Relaxed structures: GaAs0.625Sb0.375/In0.5Al0.5As0.875Sb0.125 on In0.375Al0.625As(001)

Each layer is strained to the substrate's lattice, and an alloy is one quasirandom cell.

Bulk In0.5Al0.5As0.875Sb0.125, strained in its (001) plane (8 Al, 14 As, 8 In and 2 Sb atoms), relaxed in r2SCAN+rVV10:
32
Lattice="8.235 0 0 0 8.235 0 0 0 12.061" pbc="T T T"
Al 3.994 4.15 0.616
Al 0.144 4.265 0.696
Al 4.077 8.196 0.711
In 0.016 8.114 0.791
Sb 6.169 4.128 2.064
As 2.092 4.255 2.177
As 6.037 8.214 2.183
As 2.183 8.124 2.279
In 2.092 2.096 3.712
Al 2.103 6.159 3.736
In 6.139 2.012 3.808
In 6.124 6.21 3.834
As 0.126 6.188 5.189
As 0.023 2.042 5.306
As 3.977 6.067 5.301
As 4.091 2.154 5.416
In 0.039 4.151 6.84
Al 4.084 4.161 6.824
In 4.077 8.182 6.823
In 0.057 8.195 6.859
As 6.06 4.25 8.269
As 2.187 4.136 8.384
As 6.166 8.111 8.378
As 2.088 8.211 8.488
Al 2.186 2.067 9.745
In 6.048 2.092 9.77
Al 6.139 6.146 9.837
Al 2.097 6.16 9.828
As 0.014 6.098 11.159
Sb 0.105 2.136 11.282
As 4.103 6.193 11.279
As 3.984 2.035 11.392

A superlattice of the two layers (12 Al, 38 As, 24 Ga, 12 In and 10 Sb atoms), relaxed in r2SCAN:
96
Lattice="8.235 0 0 0 8.235 0 0 0 35.5564" pbc="T T T"
Ga 0.039 0.009 0.755
Ga 0.014 4.109 0.763
Ga 4.095 4.126 0.839
Ga 4.076 8.232 0.817
As 6.197 -0.001 2.122
As 2.034 0.015 2.202
As 2.029 4.103 2.22
As 6.198 4.12 2.177
Ga 6.255 6.202 3.529
Ga 2.044 2.041 3.616
Ga 6.186 2.033 3.564
Ga 1.973 6.193 3.557
As 4.126 2.012 4.983
As 8.221 2.028 4.99
Sb 4.121 6.202 5.045
As 8.225 6.216 4.996
Ga 8.229 4.119 6.302
Ga 4.123 3.984 6.415
Ga 8.23 0.012 6.464
Ga 4.12 0.112 6.571
As 2.023 0.049 7.928
As 6.211 0.048 7.93
Sb 2.023 4.086 7.932
Sb 6.212 4.087 7.937
Ga 2.056 6.286 9.362
Ga 6.179 6.286 9.356
Ga 1.948 1.965 9.479
Ga 6.289 1.966 9.475
Sb 4.123 2.013 10.954
As 8.232 2.014 10.971
Sb 4.124 6.222 10.958
Sb 8.229 6.207 10.958
Ga -0.001 4.008 12.427
Ga 8.225 0.097 12.491
Ga 4.122 4.109 12.499
Ga 4.133 0.007 12.601
As 2.026 0.032 13.889
As 2.043 4.08 13.852
As 6.196 4.074 13.872
As 6.216 0.034 13.952
Ga 6.274 6.147 15.242
Ga 1.973 6.175 15.192
Ga 2.066 2.052 15.308
Ga 6.172 2.078 15.378
As 0.042 2.125 16.709
As 0.032 6.106 16.672
Sb 4.1 6.19 16.713
As 4.077 2.035 16.777
Al 0.135 4.128 18.118
Al 3.992 4.03 18.2
Al 4.096 0.078 18.297
In 0.018 8.226 18.253
Sb 6.205 4.091 19.583
As 6.076 0.024 19.726
As 2.042 4.192 19.683
As 2.156 8.166 19.8
Al 2.084 6.15 21.217
In 2.072 2.093 21.295
In 6.148 6.207 21.327
In 6.158 2.026 21.389
As 0.133 6.185 22.719
As 3.979 6.063 22.789
As 0.023 2.042 22.902
As 4.091 2.156 22.972
In 0.041 4.167 24.405
Al 4.082 4.176 24.36
In 0.058 8.177 24.424
In 4.079 8.165 24.357
As 6.051 4.256 25.823
As 2.197 4.144 25.94
As 6.159 8.105 25.938
As 2.099 8.206 26.045
Al 2.192 2.069 27.305
In 6.045 2.094 27.335
Al 6.133 6.142 27.403
Al 2.101 6.159 27.396
As 0.014 6.089 28.722
Sb 0.11 2.148 28.849
As 4.1 6.19 28.854
As 3.981 2.037 28.972
Al 3.989 4.156 30.266
Al 0.146 4.273 30.345
In 0.014 8.111 30.406
Al 4.072 8.189 30.354
Sb 6.166 4.142 31.718
As 2.093 4.273 31.842
As 6.046 8.199 31.808
As 2.166 8.104 31.918
In 2.081 2.085 33.333
In 6.142 1.998 33.428
Al 2.092 6.172 33.433
In 6.132 6.222 33.502
As 0.021 2.054 34.946
As 0.106 6.183 34.921
As 4.085 2.067 35.027
As 3.997 6.172 35.001
